Relaxed structures from a DFT study of EtSH adsorbed on a free monolayer of MoS2, with one top S in 16 missing

They can include metastable forms and reference structures, such as a clean host or a free molecule. Learned potentials proposed many of the starting structures, and made any amorphous part.

A slab (C2H6Mo16S32), relaxed in r2SCAN+rVV10 with the first atom held:
56
Lattice="12.6927 0 0 -6.3464 10.9922 0 0 0 24" pbc="T T F"
S 1.587 0.916 5.052
S 4.77 0.913 5.038
S 3.18 3.663 5.048
S -3.159 9.142 5.048
S 0.016 9.149 5.044
S 7.949 0.908 5.052
S 11.119 0.905 5.079
S 0.008 3.654 5.06
S 6.357 3.667 5.054
S 9.53 3.662 5.06
S -1.579 6.405 5.058
S 1.604 6.409 5.06
S 4.78 6.412 5.076
S 7.938 6.413 5.08
S 3.195 9.161 5.075
S 6.34 9.144 5.152
Mo 0.014 1.829 6.622
Mo 3.183 1.828 6.596
Mo 6.355 1.827 6.601
Mo 9.526 1.831 6.615
Mo -1.575 4.575 6.615
Mo 1.596 4.574 6.611
Mo 4.761 4.567 6.614
Mo 7.944 4.573 6.619
Mo -3.156 7.325 6.62
Mo 0.011 7.322 6.609
Mo 3.181 7.322 6.629
Mo -4.72 10.081 6.596
Mo -1.571 10.07 6.591
Mo 1.588 10.068 6.612
Mo 6.333 7.298 6.678
Mo 4.734 10.062 6.676
S 4.769 0.908 8.148
S 1.607 0.91 8.159
S 7.932 0.914 8.163
S 11.099 0.941 8.182
S 3.176 3.645 8.163
S 6.354 3.647 8.165
S 0.013 3.663 8.172
S 9.531 3.659 8.172
S -1.569 6.407 8.171
S 1.589 6.402 8.172
S 4.741 6.365 8.193
S 7.961 6.384 8.187
S -3.144 9.161 8.154
S -0.002 9.155 8.16
S 3.133 9.151 8.192
S 6.221 9.068 8.379
H 5.211 8.501 9.172
H -4.795 10.049 9.892
C 7.039 9.407 10.049
H 7.372 8.406 10.337
H 12.115 0.019 10.746
C 6.031 9.987 11.009
H 5.116 9.392 11.051
H 6.466 9.989 12.011

A slab (C2H6Mo16S32), relaxed in r2SCAN+rVV10 with the first atom held:
56
Lattice="12.6927 0 0 -6.3464 10.9922 0 0 0 24" pbc="T T F"
S 1.587 0.916 5.052
S 6.33 9.176 5.003
S 4.75 0.934 5.104
S 7.914 0.933 5.106
S 11.074 0.916 5.054
S -0.016 3.679 5.079
S 3.167 3.675 5.092
S 6.332 3.675 5.104
S 9.494 3.675 5.095
S -1.604 6.43 5.081
S 1.574 6.431 5.081
S 4.768 6.423 5.053
S 7.893 6.422 5.055
S -3.194 9.198 5.054
S -0.013 9.187 5.096
S 3.165 9.198 5.056
Mo -0.016 1.817 6.609
Mo 3.153 1.837 6.646
Mo 9.51 1.837 6.649
Mo -1.607 4.594 6.637
Mo 1.576 4.594 6.636
Mo 4.751 4.606 6.646
Mo 7.911 4.606 6.649
Mo -0.015 7.35 6.638
Mo -3.217 7.359 6.61
Mo 3.188 7.359 6.612
Mo 6.33 7.399 6.573
Mo -4.824 10.066 6.568
Mo -1.613 10.093 6.648
Mo 4.793 10.067 6.571
Mo 6.331 1.848 6.664
Mo 1.585 10.092 6.65
S 1.524 0.863 8.162
S 4.733 0.926 8.212
S 7.929 0.926 8.214
S 11.138 0.862 8.166
S -0.015 3.658 8.176
S 3.154 3.682 8.199
S 6.33 3.693 8.212
S 9.508 3.683 8.202
S -1.623 6.44 8.177
S 1.592 6.439 8.177
S 4.785 6.501 8.165
S 7.876 6.505 8.167
S -3.274 9.172 8.162
S -0.015 9.172 8.202
S 3.248 9.172 8.168
H 6.564 9.451 9.611
S 6.168 8.921 10.783
H -3.978 10.582 10.807
H -4.277 8.069 10.869
C -4.861 8.735 11.507
C -4.145 10.051 11.746
H -3.171 9.875 12.21
H 7.654 8.208 12.446
H -4.73 10.7 12.398

A slab (C2H6Mo16S32), relaxed in r2SCAN+rVV10 with the first atom held:
56
Lattice="12.6927 0 0 -6.3464 10.9922 0 0 0 24" pbc="T T F"
S 1.587 0.916 5.052
S 4.757 0.92 5.025
S 7.936 0.924 5.012
S 11.119 0.928 5.025
S 0.006 3.665 5.033
S 3.176 3.672 5.033
S 6.348 3.678 5.027
S 9.526 3.674 5.021
S -1.591 6.42 5.033
S 1.593 6.416 5.032
S 7.926 6.423 5.049
S -3.181 9.172 5.048
S -0.003 9.16 5.017
S 3.173 9.153 5.021
S 4.768 6.423 5.053
S 6.366 9.156 5.125
Mo -0.001 1.841 6.595
Mo 3.18 1.842 6.588
Mo 6.351 1.838 6.574
Mo 9.523 1.84 6.569
Mo -1.583 4.585 6.584
Mo 1.588 4.586 6.589
Mo 4.762 4.583 6.592
Mo 7.945 4.578 6.587
Mo -3.168 7.333 6.602
Mo 0.003 7.333 6.582
Mo 3.169 7.336 6.593
Mo -4.721 10.073 6.649
Mo -1.574 10.079 6.585
Mo 1.584 10.081 6.564
Mo 4.734 10.093 6.569
Mo 6.373 7.309 6.651
S 4.774 0.925 8.136
S 7.937 0.92 8.121
S 11.1 0.922 8.132
S 0.001 3.674 8.145
S 3.175 3.671 8.145
S 6.353 3.658 8.138
S 9.53 3.657 8.136
S -1.575 6.413 8.145
S 1.583 6.418 8.144
S 0.016 9.166 8.133
S 3.158 9.173 8.128
S 1.607 0.952 8.155
S 4.745 6.395 8.159
S 7.965 6.376 8.165
S -3.12 9.162 8.165
S 6.485 9.078 8.351
H 7.496 8.511 9.143
H 4.82 10.072 9.867
C 5.665 9.413 10.021
H 5.312 8.416 10.299
H -5.72 10.981 10.733
H -5.115 9.344 11.042
C 6.679 9.964 10.992
H 6.235 9.976 11.99

A slab (C2H6Mo16S32), relaxed in r2SCAN+rVV10 with the first atom held:
56
Lattice="12.6927 0 0 -6.3464 10.9922 0 0 0 24" pbc="T T F"
S 1.587 0.916 5.052
S 6.334 9.18 5.009
S 4.747 0.937 5.102
S 7.916 0.938 5.101
S 11.074 0.917 5.053
S -0.015 3.683 5.078
S 3.168 3.679 5.095
S 6.332 3.683 5.104
S 9.494 3.68 5.094
S -1.605 6.434 5.081
S 1.574 6.432 5.08
S 4.769 6.427 5.058
S 7.894 6.429 5.058
S -3.196 9.202 5.057
S -0.015 9.191 5.094
S 3.167 9.201 5.056
Mo -0.016 1.82 6.605
Mo 3.15 1.84 6.646
Mo 9.51 1.841 6.646
Mo -1.607 4.598 6.636
Mo 1.576 4.597 6.637
Mo 4.752 4.609 6.65
Mo 7.911 4.61 6.649
Mo -3.216 7.365 6.613
Mo -0.015 7.352 6.637
Mo 3.185 7.363 6.612
Mo 6.331 7.404 6.577
Mo -4.821 10.071 6.576
Mo -1.614 10.096 6.648
Mo 1.585 10.097 6.646
Mo 4.793 10.069 6.573
Mo 6.333 1.853 6.659
S 1.521 0.865 8.164
S 4.736 0.933 8.202
S 7.928 0.93 8.211
S 11.138 0.866 8.165
S -0.016 3.659 8.175
S 3.153 3.683 8.202
S 6.332 3.694 8.213
S 9.509 3.686 8.2
S -1.621 6.443 8.177
S 1.59 6.442 8.177
S 4.783 6.507 8.168
S 7.88 6.508 8.169
S -3.273 9.178 8.171
S -0.012 9.175 8.199
S 3.243 9.176 8.166
H -1.426 10.194 10.511
H 3.378 1.484 10.698
H 5.888 1.469 11.038
S 3.078 0.423 11.467
C -1.602 10.681 11.472
H 6.816 0.178 11.805
C 5.845 0.68 11.793
H -1.659 9.894 12.227
H 5.682 1.15 12.763
